Relaxed structures: P63/mmc Mg(0001) on Cmmm Nb5B6(010)

6 cells of Mg(0001) on 5 of Nb5B6(010), with [11-20] along [100]; the film is strained by +1.1% and +0.3% in the plane and −0.2% along its normal. The learned potential PET-MAD placed the film on the substrate, for up to three pairs of terminations. DFT then relaxed up to 6 Å on each side of the interface, with the rest of the substrate held and the rest of the film rigid, and the same atoms of each slab alone.

The interface (B60Mg30Nb50), relaxed in r2SCAN+rVV10:
140
Lattice="3.1517 0 0 0 16.4961 0 0 0 48" pbc="T T F"
Nb 1.574 -0.001 7.217
Nb 1.574 3.298 7.217
Nb 1.574 6.598 7.217
Nb 1.574 9.897 7.217
Nb 1.574 13.196 7.217
B 3.15 1.646 7.92
B 3.15 4.945 7.92
B 3.15 8.244 7.92
B 3.15 11.543 7.92
B 3.15 14.842 7.92
B 1.573 1.648 8.861
B 1.573 4.947 8.861
B 1.573 8.246 8.861
B 1.573 11.546 8.861
B 1.573 14.845 8.861
Nb 3.148 -0.001 9.761
Nb 3.148 3.298 9.761
Nb 3.148 6.597 9.761
Nb 3.148 9.896 9.761
Nb 3.148 13.196 9.761
B 1.573 1.649 10.661
B 1.573 4.948 10.661
B 1.573 8.247 10.661
B 1.573 11.546 10.661
B 1.573 14.846 10.661
B 3.15 1.65 11.614
B 3.15 4.949 11.614
B 3.15 8.248 11.614
B 3.15 11.548 11.614
B 3.15 14.847 11.614
Nb 1.576 0 12.348
Nb 1.576 3.299 12.348
Nb 1.576 6.598 12.348
Nb 1.576 9.898 12.348
Nb 1.576 13.197 12.348
Nb 0 1.65 14.17
Nb 0 4.949 14.17
Nb 0 8.248 14.17
Nb 0 11.547 14.17
Nb 0 14.847 14.17
B 1.576 0 14.92
B 1.576 3.299 14.92
B 1.576 6.598 14.92
B 1.576 9.898 14.92
B 1.576 13.197 14.92
B 0 0 15.955
B 0 3.299 15.955
B 0 6.598 15.955
B 0 9.898 15.955
B 0 13.197 15.955
Nb 1.576 1.65 16.705
Nb 1.576 4.949 16.705
Nb 1.576 8.248 16.705
Nb 1.576 11.547 16.705
Nb 1.576 14.847 16.705
Nb 0 0 18.527
Nb 0 3.299 18.527
Nb 0 6.598 18.527
Nb 0 9.898 18.527
Nb 0 13.197 18.527
B 1.576 1.65 19.264
B 1.576 4.949 19.264
B 1.576 8.248 19.264
B 1.576 11.547 19.264
B 1.576 14.847 19.264
B 0 1.65 20.225
B 0 4.949 20.225
B 0 8.248 20.225
B 0 11.547 20.225
B 0 14.847 20.225
Nb 1.576 0 21.127
Nb 1.576 3.299 21.127
Nb 1.576 6.598 21.127
Nb 1.576 9.898 21.127
Nb 1.576 13.197 21.127
B 0 1.65 22.029
B 0 4.949 22.029
B 0 8.248 22.029
B 0 11.547 22.029
B 0 14.847 22.029
B 1.576 1.65 22.989
B 1.576 4.949 22.989
B 1.576 8.248 22.989
B 1.576 11.547 22.989
B 1.576 14.847 22.989
Nb 3.151 -0.001 23.706
Nb 3.151 3.3 23.71
Nb 3.151 6.601 23.724
Nb 3.151 9.895 23.725
Nb 3.151 13.195 23.714
Nb 1.573 1.642 25.543
Nb 1.573 14.847 25.55
Nb 1.572 4.945 25.564
Nb 1.573 8.248 25.59
Nb 1.574 11.548 25.57
B 3.149 0 26.332
B 3.147 3.276 26.329
B 3.149 13.209 26.347
B 3.147 6.597 26.388
B 3.149 9.899 26.391
B 1.572 0.001 27.285
B 1.57 3.268 27.286
B 1.57 6.592 27.332
B 1.573 9.899 27.33
B 1.573 13.219 27.301
Nb 3.147 1.626 28.079
Nb 3.143 4.889 28.069
Nb 3.149 11.589 28.094
Nb 3.147 14.873 28.078
Nb 3.148 8.248 28.176
Mg 1.561 0.002 30.082
Mg 1.568 3.169 30.073
Mg 1.562 6.113 30.108
Mg 1.587 13.365 30.06
Mg 1.558 10.36 30.212
Mg 3.134 8.173 31.093
Mg 3.036 15.304 32.733
Mg 3.071 4.383 32.763
Mg 1.439 1.589 32.977
Mg 1.41 12.631 33.095
Mg 2.985 9.996 33.21
Mg 1.502 7.061 33.282
Mg 3.02 2.549 35.637
Mg 1.444 5.298 35.637
Mg 3.02 8.048 35.637
Mg 1.444 10.797 35.637
Mg 3.02 13.546 35.637
Mg 1.444 16.296 35.637
Mg 1.445 1.624 38.226
Mg 3.021 4.373 38.226
Mg 1.445 7.123 38.226
Mg 3.021 9.872 38.226
Mg 1.445 12.622 38.226
Mg 3.021 15.371 38.226
Mg 3.019 2.549 40.834
Mg 1.444 5.298 40.834
Mg 3.019 8.047 40.834
Mg 1.444 10.797 40.834
Mg 3.019 13.546 40.834
Mg 1.444 16.296 40.834

The strained slab of P63/mmc Mg(0001) alone (Mg30), relaxed in r2SCAN+rVV10:
30
Lattice="3.1517 0 0 0 16.4961 0 0 0 24" pbc="T T F"
Mg 2.961 2.515 6.807
Mg 1.382 5.264 6.809
Mg 2.957 8.012 6.808
Mg 1.381 10.763 6.806
Mg 2.959 13.515 6.807
Mg 1.384 16.263 6.809
Mg 1.385 1.588 9.415
Mg 2.958 4.338 9.415
Mg 1.386 7.088 9.416
Mg 2.966 9.838 9.414
Mg 1.394 12.587 9.413
Mg 2.965 15.336 9.416
Mg 2.962 2.516 11.997
Mg 1.386 5.266 11.997
Mg 2.962 8.015 11.997
Mg 1.386 10.764 11.997
Mg 2.962 13.514 11.997
Mg 1.386 16.263 11.997
Mg 1.386 1.591 14.586
Mg 2.962 4.341 14.586
Mg 1.386 7.09 14.586
Mg 2.962 9.839 14.586
Mg 1.386 12.589 14.586
Mg 2.962 15.338 14.586
Mg 2.96 2.516 17.194
Mg 1.385 5.265 17.194
Mg 2.96 8.015 17.194
Mg 1.385 10.764 17.194
Mg 2.96 13.513 17.194
Mg 1.385 16.263 17.194

The interface (B60Mg30Nb50), relaxed in r2SCAN+rVV10:
140
Lattice="3.1517 0 0 0 16.4961 0 0 0 48" pbc="T T F"
Nb 3.15 1.648 7.232
Nb 3.15 4.947 7.232
Nb 3.15 8.247 7.232
Nb 3.15 11.546 7.232
Nb 3.15 14.845 7.232
B 1.574 3.294 7.971
B 1.574 6.593 7.971
B 1.574 9.893 7.971
B 1.574 13.192 7.971
B 1.574 16.491 7.971
B 3.151 3.297 8.954
B 3.151 6.597 8.954
B 3.151 9.896 8.954
B 3.151 13.195 8.954
B 3.151 16.494 8.954
Nb 1.577 1.647 9.711
Nb 1.577 4.946 9.711
Nb 1.577 8.245 9.711
Nb 1.577 11.545 9.711
Nb 1.577 14.844 9.711
Nb 0 0.001 11.536
Nb 0 3.3 11.536
Nb 0 6.599 11.536
Nb 0 9.898 11.536
Nb 0 13.198 11.536
B 1.576 1.65 12.266
B 1.576 4.949 12.266
B 1.576 8.248 12.266
B 1.576 11.547 12.266
B 1.576 14.847 12.266
B 0 1.65 13.227
B 0 4.949 13.227
B 0 8.248 13.227
B 0 11.547 13.227
B 0 14.847 13.227
Nb 1.576 0 14.129
Nb 1.576 3.299 14.129
Nb 1.576 6.598 14.129
Nb 1.576 9.898 14.129
Nb 1.576 13.197 14.129
B 0 1.65 15.031
B 0 4.949 15.031
B 0 8.248 15.031
B 0 11.547 15.031
B 0 14.847 15.031
B 1.576 1.65 15.991
B 1.576 4.949 15.991
B 1.576 8.248 15.991
B 1.576 11.547 15.991
B 1.576 14.847 15.991
Nb 0 0 16.729
Nb 0 3.299 16.729
Nb 0 6.598 16.729
Nb 0 9.898 16.729
Nb 0 13.197 16.729
Nb 1.576 1.65 18.551
Nb 1.576 4.949 18.551
Nb 1.576 8.248 18.551
Nb 1.576 11.547 18.551
Nb 1.576 14.847 18.551
B 0 0 19.3
B 0 3.299 19.3
B 0 6.598 19.3
B 0 9.898 19.3
B 0 13.197 19.3
B 1.576 0 20.336
B 1.576 3.299 20.336
B 1.576 6.598 20.336
B 1.576 9.898 20.336
B 1.576 13.197 20.336
Nb 0 1.65 21.086
Nb 0 4.949 21.086
Nb 0 8.248 21.086
Nb 0 11.547 21.086
Nb 0 14.847 21.086
Nb 1.576 0 22.908
Nb 1.576 3.299 22.908
Nb 1.576 6.598 22.908
Nb 1.576 9.898 22.908
Nb 1.576 13.197 22.908
B 3.151 8.246 23.648
B 3.151 11.547 23.64
B 3.151 14.847 23.645
B 3.151 1.654 23.663
B 3.151 4.945 23.664
B 1.574 1.656 24.623
B 1.575 4.944 24.623
B 1.575 8.247 24.604
B 1.575 11.546 24.597
B 1.574 14.845 24.599
Nb 3.149 -0.002 25.51
Nb 3.15 3.3 25.532
Nb 3.151 6.598 25.514
Nb 3.15 9.9 25.498
Nb 3.15 13.192 25.494
B 1.574 8.262 26.435
B 1.573 11.549 26.423
B 1.573 14.823 26.424
B 1.573 1.65 26.474
B 1.574 4.95 26.477
B 3.149 8.272 27.34
B 3.149 11.548 27.33
B 3.147 14.818 27.33
B 3.147 1.648 27.374
B 3.15 4.948 27.375
Nb 1.574 6.644 28.097
Nb 1.572 9.924 28.084
Nb 1.572 13.174 28.084
Nb 1.569 16.439 28.077
Nb 1.573 3.3 28.181
Mg 3.138 1.162 30.12
Mg 0.009 8.416 30.074
Mg 3.137 11.55 30.096
Mg 3.145 14.716 30.084
Mg 3.135 5.413 30.209
Mg 1.558 3.226 31.105
Mg 1.465 10.363 32.752
Mg 1.499 15.938 32.767
Mg 3.023 13.14 32.978
Mg 2.997 7.688 33.101
Mg 1.422 5.059 33.211
Mg 3.082 2.115 33.289
Mg 3.029 0.356 35.643
Mg 1.453 3.105 35.643
Mg 3.029 5.855 35.643
Mg 1.453 8.604 35.643
Mg 3.029 11.354 35.643
Mg 1.453 14.103 35.643
Mg 3.03 2.18 38.231
Mg 1.454 4.93 38.231
Mg 3.03 7.679 38.231
Mg 1.454 10.429 38.231
Mg 3.03 13.178 38.231
Mg 1.454 15.927 38.231
Mg 3.028 0.356 40.84
Mg 1.452 3.105 40.84
Mg 3.028 5.855 40.84
Mg 1.452 8.604 40.84
Mg 3.028 11.353 40.84
Mg 1.452 14.103 40.84
